Relaxed point defects in SmNi2Si2 (I4/mmm)

Each is one defect in a periodic cell, named by the atoms that it adds and removes. Nearby atoms may have rearranged, and its site needn't be the most stable one. Unless it was free, the lattice is the bulk crystal's, which may come from another functional.

One interstitial H atom (HNi4Si4Sm2), relaxed in r2SCAN with the lattice free:
11
Lattice="-0.0064 -0.0186 -9.5425 -2.0312 1.9877 -14.3112 4.0206 4.0084 0.0105" pbc="T T T"
Si 1.988 5.98 -20.379
Sm 0.006 3.95 -19.164
Si 1.987 5.921 -17.882
Si -0.021 3.989 -15.631
H -0.013 2.262 -13.518
Ni -0.014 1.949 -11.997
Ni 1.997 4.003 -12
Si 2 2.026 -8.345
Ni -0.018 2 -7.219
Ni 2.006 3.983 -7.175
Sm 3.992 3.999 -0.082
